Relaxed structures from a DFT study of In on Si's site at the perfect screw dislocation in Si (Fd-3m)

They can include metastable forms and reference structures, such as a clean host or a free molecule. Learned potentials proposed many of the starting structures, and made any amorphous part.

The defect in the dipole's cell (InSi575, net moment 1 μB), relaxed in r2SCAN:
576
Lattice="20.3435 -18.8596 1.9249 19.8426 18.8596 -1.9245 0 0 15.3992" pbc="T T T"
Si 28.891 9.818 -0.95
Si 13.287 8.958 -0.692
Si 26.653 9.085 -0.729
Si 13.281 6.604 -0.628
Si 24.411 13.011 -0.568
Si 17.764 5.874 -0.461
Si 24.437 5.932 -0.528
Si 19.973 9.039 -0.488
Si 15.505 9.767 -0.55
Si 22.195 9.846 -0.529
Si 15.504 12.125 -0.513
Si 22.188 12.204 -0.476
Si 19.982 6.683 -0.448
Si 17.722 12.931 -0.436
Si 17.792 3.52 -0.323
Si 17.699 15.286 -0.301
Si 19.91 16.105 -0.281
Si 15.735 0.361 -0.035
Si 39.05 0.382 0.024
Si 19.847 18.457 -0.033
Si 5.595 0.441 0.083
Si 28.788 0.528 0.319
Si 13.504 -2.813 0.355
Si 26.778 -2.696 0.446
Si 5.486 2.785 0.357
Si 34.521 3.468 0.401
Si 32.301 2.645 0.529
Si 11.32 -3.702 0.642
Si 7.718 3.508 0.604
Si 11.307 -6.02 0.719
Si 7.711 5.882 0.697
Si 29.133 -6.692 0.811
Si 30.015 6.673 0.855
Si 30.023 9.032 0.927
Si 9.055 -6.684 1.048
Si 9.926 6.651 1.043
Si 9.927 9.016 0.96
Si 31.369 -5.977 1.149
Si 31.363 -3.648 1.135
Si 27.742 3.708 1.242
Si 27.759 6.022 1.171
Si 12.164 9.756 1.19
Si 25.545 9.854 1.247
Si 12.204 2.676 1.345
Si 14.411 5.84 1.343
Si 25.544 12.217 1.308
Si 6.762 -2.664 1.381
Si 16.633 6.642 1.439
Si 23.323 6.711 1.409
Si 16.627 8.999 1.393
Si 23.318 9.067 1.379
Si 18.847 9.805 1.437
Si 14.383 12.907 1.402
Si 4.543 -3.486 1.507
Si 25.564 2.803 1.529
Si 14.426 3.482 1.488
Si 21.105 5.904 1.484
Si 18.838 12.161 1.483
Si 21.056 12.968 1.472
Si 33.551 -2.817 1.555
Si 10.284 -0.55 1.6
Si 18.916 2.735 1.635
Si 21.127 3.548 1.614
Si 21.027 15.322 1.614
Si 25.497 0.444 1.839
Si 33.435 -0.469 1.851
Si 16.782 -0.433 1.948
Si 23.335 -0.378 1.908
Si 35.673 0.349 1.935
Si 2.194 0.417 1.913
Si 12.404 0.352 1.878
Si 18.988 0.384 1.898
Si 6.675 -0.34 2.029
Si 19.154 -16.125 2.188
Si 21.366 -15.31 2.205
Si 21.28 -3.539 2.196
Si 16.832 -2.786 2.178
Si 23.492 -2.721 2.235
Si 21.345 -12.955 2.331
Si 19.09 -6.702 2.33
Si 21.309 -5.894 2.337
Si 14.62 -3.59 2.285
Si 35.65 2.699 2.276
Si 4.362 3.576 2.283
Si 16.881 -12.222 2.376
Si 23.563 -12.155 2.403
Si 16.876 -9.863 2.423
Si 23.56 -9.799 2.43
Si 19.098 -9.058 2.376
Si 14.633 -5.944 2.416
Si 27.876 -3.522 2.419
Si 14.657 -13.027 2.471
Si 25.777 -6.646 2.491
Si 10.154 -2.773 2.51
Si 12.414 -9.089 2.625
Si 25.778 -8.997 2.565
Si 12.418 -6.741 2.63
Si 31.152 3.484 2.576
Si 28.008 -5.864 2.662
Si 8.813 2.866 2.651
Si 31.154 5.849 2.705
Si 8.71 0.561 2.929
Si 28.79 0.614 2.861
Si 28.893 9.83 2.906
Si 7.934 -5.866 3.04
Si 11.06 5.848 3.036
Si 32.513 -6.753 3.111
Si 28.887 2.914 3.088
Si 7.946 -3.497 3.157
In 30.227 -2.697 3.242
Si 11.061 3.481 3.177
Si 13.286 6.629 3.227
Si 26.662 6.721 3.164
Si 13.281 8.99 3.165
Si 26.662 9.077 3.151
Si 24.439 5.936 3.332
Si 15.506 9.777 3.302
Si 22.192 9.839 3.319
Si 15.501 12.133 3.339
Si 24.407 13.001 3.271
Si 17.758 5.867 3.387
Si 19.977 6.676 3.398
Si 19.971 9.033 3.359
Si 22.186 12.196 3.37
Si 17.718 12.94 3.417
Si 34.707 -3.597 3.466
Si 3.393 -2.717 3.489
Si 15.565 2.694 3.469
Si 17.781 3.51 3.522
Si 24.456 3.582 3.455
Si 36.922 -2.786 3.563
Si 22.247 2.769 3.56
Si 17.694 15.296 3.553
Si 19.905 16.108 3.573
Si 26.763 -0.328 3.709
Si 3.24 -0.377 3.826
Si 36.866 -0.432 3.802
Si 15.606 0.353 3.823
Si 22.293 0.418 3.825
Si 39.076 0.384 3.846
Si 19.829 18.459 3.84
Si 13.38 -0.461 3.925
Si 20.103 -0.402 3.851
Si 5.405 0.437 3.9
Si 32.487 0.379 3.91
Si 22.495 -16.093 4.103
Si 18.027 -15.349 4.146
Si 17.953 -3.571 4.116
Si 20.163 -2.754 4.092
Si 17.975 -5.925 4.249
Si 24.65 -3.481 4.221
Si 13.49 -2.805 4.203
Si 5.473 2.795 4.208
Si 18.006 -12.991 4.28
Si 24.69 -12.929 4.33
Si 20.227 -12.182 4.266
Si 20.222 -9.823 4.303
Si 22.446 -9.017 4.341
Si 15.757 -6.727 4.328
Si 22.443 -6.656 4.285
Si 26.884 -2.66 4.31
Si 30.333 -0.354 4.322
Si 34.531 3.506 4.262
Si 13.54 -12.239 4.441
Si 15.759 -9.083 4.363
Si 24.669 -5.845 4.376
Si 32.316 2.704 4.41
Si 26.914 -12.146 4.499
Si 13.54 -9.887 4.503
Si 26.917 -9.79 4.507
Si 11.258 -3.527 4.456
Si 7.658 3.685 4.49
Si 11.266 -5.901 4.555
Si 7.672 6.005 4.561
Si 29.145 -9.024 4.748
Si 29.155 -6.658 4.668
Si 30.021 6.654 4.697
Si 9.932 9.031 4.808
Si 30.02 9.017 4.771
Si 9.05 -6.667 4.906
Si 9.923 6.671 4.885
Si 31.417 -6.02 5.032
Si 27.803 5.895 5.046
Si 27.809 3.523 5.147
Si 12.167 9.762 5.073
Si 25.53 9.876 5.094
Si 31.543 -3.715 5.211
Si 6.771 -2.696 5.201
Si 12.214 2.646 5.221
Si 14.411 5.826 5.19
Si 16.628 8.996 5.241
Si 23.312 9.069 5.23
Si 25.53 12.229 5.16
Si 4.55 -3.502 5.343
Si 14.434 3.464 5.341
Si 21.098 5.907 5.333
Si 16.632 6.637 5.289
Si 23.315 6.712 5.26
Si 18.85 9.804 5.285
Si 18.844 12.162 5.33
Si 14.389 12.91 5.264
Si 21.063 12.972 5.32
Si 33.674 -2.806 5.445
Si 8.689 0.531 5.45
Si 25.58 2.79 5.382
Si 18.908 2.735 5.48
Si 21.119 3.552 5.46
Si 21.039 15.329 5.459
Si 6.571 -0.372 5.733
Si 16.779 -0.438 5.75
Si 33.665 -0.442 5.73
Si 18.968 0.383 5.722
Si 25.688 0.445 5.658
Si 23.464 -0.37 5.754
Si 2.194 0.415 5.811
Si 35.83 0.368 5.79
Si 12.3 0.321 5.871
Si 19.164 -16.125 6.032
Si 21.377 -15.314 6.05
Si 21.293 -3.529 6.047
Si 16.825 -2.787 6.016
Si 14.614 -3.596 6.129
Si 23.51 -2.714 6.094
Si 35.68 2.71 6.118
Si 4.358 3.574 6.138
Si 21.356 -12.957 6.179
Si 16.89 -12.204 6.229
Si 19.104 -9.047 6.228
Si 19.097 -6.692 6.183
Si 21.317 -5.884 6.188
Si 14.669 -13.001 6.331
Si 23.575 -12.153 6.252
Si 16.883 -9.849 6.275
Si 23.57 -9.796 6.28
Si 25.795 -6.646 6.341
Si 14.632 -5.95 6.257
Si 12.408 -9.089 6.447
Si 25.798 -9.01 6.409
Si 12.408 -6.732 6.432
Si 28.04 -3.493 6.368
Si 8.821 2.753 6.356
Si 28.021 -5.858 6.527
Si 10.161 -2.884 6.502
Si 31.13 3.485 6.452
Si 31.137 5.854 6.565
Si 28.89 9.816 6.75
Si 10.266 -0.579 6.778
Si 30.371 -0.54 6.756
Si 7.917 -5.861 6.898
Si 30.282 -2.865 6.949
Si 11.043 5.844 6.877
Si 32.512 -6.747 7.011
Si 7.914 -3.497 7.035
Si 11.029 3.476 6.997
Si 26.651 6.733 6.968
Si 13.29 8.951 7.011
Si 26.655 9.08 6.974
Si 28.918 2.762 7.091
Si 13.282 6.598 7.073
Si 24.411 13.011 7.132
Si 17.765 5.874 7.238
Si 24.438 5.93 7.173
Si 19.974 9.039 7.212
Si 15.507 9.766 7.152
Si 22.195 9.846 7.171
Si 15.507 12.124 7.189
Si 22.188 12.204 7.224
Si 3.413 -2.719 7.331
Si 15.582 2.7 7.326
Si 24.45 3.574 7.3
Si 19.982 6.682 7.251
Si 17.725 12.931 7.266
Si 34.762 -3.595 7.353
Si 36.955 -2.781 7.445
Si 22.238 2.768 7.4
Si 17.791 3.52 7.375
Si 17.722 15.286 7.413
Si 19.926 16.106 7.426
Si 32.414 0.339 7.617
Si 22.285 0.414 7.627
Si 13.569 -0.456 7.742
Si 3.37 -0.376 7.684
Si 20.08 -0.403 7.676
Si 26.668 -0.366 7.704
Si 36.878 -0.43 7.702
Si 15.734 0.359 7.663
Si 39.065 0.39 7.722
Si 19.853 18.457 7.668
Si 5.595 0.441 7.781
Si 20.155 -2.754 7.935
Si 22.489 -16.091 7.964
Si 18.046 -15.335 7.992
Si 17.943 -3.566 7.962
Si 28.774 0.552 8.042
Si 18.018 -12.981 8.127
Si 20.235 -12.177 8.111
Si 22.441 -6.662 8.135
Si 17.967 -5.921 8.097
Si 24.651 -3.502 8.072
Si 13.501 -2.814 8.052
Si 5.486 2.785 8.056
Si 34.532 3.479 8.102
Si 24.692 -12.929 8.189
Si 20.227 -9.822 8.15
Si 15.754 -9.081 8.215
Si 22.448 -9.018 8.189
Si 15.747 -6.724 8.179
Si 24.664 -5.86 8.224
Si 26.876 -2.694 8.198
Si 32.313 2.664 8.235
Si 13.527 -12.227 8.295
Si 11.317 -3.703 8.34
Si 7.718 3.507 8.303
Si 26.907 -12.128 8.396
Si 13.525 -9.863 8.352
Si 26.912 -9.777 8.384
Si 11.306 -6.021 8.418
Si 7.711 5.882 8.395
Si 29.151 -6.668 8.521
Si 29.148 -9.032 8.604
Si 30.015 6.673 8.555
Si 30.022 9.031 8.627
Si 9.054 -6.685 8.747
Si 9.926 6.648 8.741
Si 9.927 9.012 8.657
Si 31.365 -5.898 8.878
Si 27.762 6.011 8.879
Si 12.164 9.752 8.885
Si 25.545 9.853 8.947
Si 31.358 -3.519 8.985
Si 12.203 2.674 9.042
Si 27.752 3.693 8.956
Si 14.414 5.83 9.04
Si 25.544 12.217 9.008
Si 6.761 -2.665 9.081
Si 16.633 6.64 9.139
Si 23.323 6.71 9.108
Si 16.629 8.997 9.093
Si 23.318 9.067 9.078
Si 18.848 9.803 9.137
Si 14.38 12.908 9.101
Si 4.543 -3.486 9.207
Si 25.567 2.797 9.23
Si 14.427 3.475 9.186
Si 21.104 5.904 9.183
Si 18.84 12.159 9.185
Si 21.056 12.968 9.174
Si 33.591 -2.801 9.251
Si 10.284 -0.552 9.299
Si 18.915 2.734 9.334
Si 21.126 3.547 9.312
Si 21.034 15.321 9.321
Si 33.489 -0.456 9.549
Si 25.496 0.437 9.537
Si 16.78 -0.434 9.646
Si 23.332 -0.379 9.609
Si 2.198 0.417 9.613
Si 12.403 0.35 9.577
Si 18.986 0.384 9.596
Si 35.709 0.362 9.633
Si 6.673 -0.341 9.729
Si 19.161 -16.118 9.888
Si 21.372 -15.304 9.904
Si 21.278 -3.54 9.891
Si 16.827 -2.786 9.873
Si 23.489 -2.723 9.93
Si 21.351 -12.949 10.031
Si 19.089 -6.7 10.029
Si 21.307 -5.894 10.034
Si 14.616 -3.591 9.982
Si 35.659 2.707 9.977
Si 4.362 3.573 9.983
Si 16.885 -12.217 10.075
Si 23.569 -12.147 10.102
Si 16.878 -9.86 10.122
Si 23.568 -9.789 10.13
Si 19.099 -9.056 10.075
Si 14.631 -5.945 10.115
Si 14.662 -13.019 10.171
Si 25.792 -6.627 10.196
Si 10.153 -2.775 10.209
Si 12.414 -9.089 10.325
Si 25.788 -8.983 10.265
Si 12.416 -6.742 10.33
Si 28.042 -3.492 10.251
Si 8.812 2.864 10.35
Si 31.153 3.487 10.275
Si 28.028 -5.861 10.381
Si 31.152 5.851 10.407
Si 28.79 0.574 10.539
Si 8.709 0.559 10.629
Si 28.893 9.83 10.606
Si 7.934 -5.866 10.739
Si 11.06 5.842 10.734
Si 32.51 -6.756 10.799
Si 28.903 2.88 10.802
Si 7.946 -3.497 10.857
Si 30.245 -2.764 10.915
Si 11.061 3.477 10.876
Si 13.287 6.618 10.921
Si 26.661 6.72 10.865
Si 13.284 8.975 10.852
Si 26.662 9.077 10.851
Si 24.438 5.935 11.031
Si 15.505 9.774 11.001
Si 22.192 9.839 11.018
Si 15.497 12.132 11.037
Si 24.408 13.002 10.971
Si 17.758 5.865 11.087
Si 19.977 6.675 11.098
Si 19.972 9.032 11.06
Si 22.187 12.196 11.071
Si 17.715 12.938 11.117
Si 34.715 -3.595 11.166
Si 3.397 -2.717 11.192
Si 15.565 2.692 11.169
Si 17.78 3.509 11.221
Si 24.454 3.581 11.152
Si 36.927 -2.786 11.268
Si 22.244 2.769 11.258
Si 17.689 15.294 11.257
Si 19.901 16.107 11.277
Si 26.756 -0.335 11.416
Si 3.239 -0.378 11.528
Si 20.098 -0.402 11.549
Si 36.878 -0.433 11.505
Si 15.605 0.351 11.523
Si 22.287 0.419 11.522
Si 39.083 0.384 11.548
Si 19.827 18.457 11.545
Si 13.379 -0.462 11.625
Si 5.405 0.435 11.601
Si 32.495 0.356 11.585
Si 22.495 -16.093 11.803
Si 18.033 -15.344 11.847
Si 17.943 -3.572 11.811
Si 20.15 -2.755 11.781
Si 17.972 -5.926 11.947
Si 24.628 -3.489 11.916
Si 13.49 -2.806 11.903
Si 30.372 -0.547 11.851
Si 5.472 2.793 11.908
Si 18.009 -12.987 11.98
Si 24.688 -12.933 12.029
Si 20.229 -12.18 11.965
Si 20.221 -9.824 12.002
Si 22.444 -9.019 12.04
Si 15.754 -6.728 12.027
Si 22.436 -6.66 11.984
Si 26.847 -2.668 12.025
Si 34.519 3.487 11.963
Si 13.54 -12.241 12.142
Si 15.758 -9.084 12.063
Si 24.657 -5.851 12.075
Si 32.296 2.682 12.108
Si 26.911 -12.153 12.198
Si 13.539 -9.888 12.204
Si 26.911 -9.799 12.206
Si 11.258 -3.527 12.156
Si 7.657 3.68 12.189
Si 11.266 -5.901 12.255
Si 7.669 5.998 12.26
Si 29.145 -6.691 12.37
Si 30.019 6.655 12.398
Si 29.14 -9.05 12.451
Si 9.929 9.013 12.507
Si 30.02 9.018 12.471
Si 9.05 -6.666 12.606
Si 9.922 6.657 12.585
Si 31.397 -6.032 12.707
Si 27.802 5.891 12.745
Si 31.41 -3.711 12.757
Si 27.81 3.517 12.846
Si 12.166 9.741 12.751
Si 25.529 9.879 12.792
Si 6.774 -2.696 12.903
Si 12.214 2.645 12.922
Si 14.41 5.826 12.89
Si 16.628 8.995 12.94
Si 23.312 9.069 12.929
Si 25.53 12.231 12.859
Si 4.553 -3.501 13.046
Si 14.434 3.464 13.041
Si 21.097 5.907 13.032
Si 16.632 6.636 12.989
Si 23.314 6.712 12.959
Si 18.849 9.803 12.984
Si 18.843 12.161 13.029
Si 14.377 12.904 12.961
Si 21.062 12.971 13.02
Si 33.59 -2.817 13.094
Si 8.69 0.53 13.15
Si 25.576 2.794 13.08
Si 18.907 2.735 13.18
Si 21.117 3.553 13.159
Si 21.038 15.328 13.16
Si 33.657 -0.458 13.417
Si 6.571 -0.372 13.434
Si 18.966 0.383 13.422
Si 25.679 0.451 13.358
Si 16.778 -0.437 13.45
Si 23.455 -0.369 13.451
Si 2.192 0.413 13.514
Si 35.822 0.358 13.486
Si 12.301 0.321 13.572
Si 19.165 -16.125 13.733
Si 21.265 -3.534 13.736
Si 16.825 -2.787 13.716
Si 21.377 -15.316 13.75
Si 14.614 -3.596 13.829
Si 23.47 -2.716 13.771
Si 35.672 2.699 13.819
Si 4.356 3.57 13.839
Si 21.353 -12.96 13.879
Si 16.883 -12.214 13.928
Si 19.098 -9.053 13.927
Si 19.09 -6.698 13.882
Si 21.307 -5.89 13.885
Si 14.661 -13.015 14.031
Si 23.572 -12.158 13.952
Si 16.877 -9.857 13.974
Si 23.564 -9.803 13.979
Si 25.779 -6.66 14.036
Si 14.632 -5.95 13.957
Si 12.408 -9.089 14.147
Si 25.791 -9.022 14.108
Si 12.408 -6.732 14.132
Si 27.99 -3.51 14.059
Si 8.822 2.753 14.057
Si 28.003 -5.876 14.22
Si 10.164 -2.883 14.203
Si 31.12 3.481 14.15
Si 31.134 5.851 14.264
Si 30.354 -0.587 14.377
Si 10.267 -0.578 14.478
Si 7.918 -5.861 14.598
Si 30.241 -2.902 14.581
Si 11.043 5.843 14.579
Si 32.513 -6.776 14.675
Si 7.917 -3.496 14.736
Si 11.03 3.475 14.699
Si 26.648 6.74 14.662
Si 28.913 2.752 14.792
Si 34.696 -3.6 15.022
Si 3.413 -2.719 15.031
Si 15.582 2.702 15.028
Si 24.447 3.578 14.998
Si 36.91 -2.786 15.13
Si 22.237 2.769 15.099
Si 32.385 0.315 15.288
Si 22.283 0.416 15.328
Si 13.57 -0.454 15.443
Si 3.37 -0.376 15.386
Si 20.079 -0.403 15.376
Si 26.659 -0.355 15.401
Si 36.857 -0.437 15.405
Si 20.153 -2.753 15.636
Si 22.487 -16.094 15.665
Si 18.039 -15.342 15.691
Si 17.942 -3.566 15.664
Si 24.583 -3.515 15.739
Si 18.012 -12.988 15.826
Si 20.23 -12.183 15.811
Si 20.22 -9.828 15.85
Si 22.429 -6.671 15.832
Si 17.966 -5.922 15.798
Si 24.688 -12.935 15.889
Si 15.752 -9.083 15.915
Si 22.44 -9.026 15.888
Si 15.747 -6.726 15.879
Si 24.649 -5.871 15.918
Si 13.524 -12.231 15.995
Si 26.903 -12.138 16.096
Si 13.524 -9.866 16.052
Si 26.904 -9.789 16.084
Si 29.14 -9.051 16.302
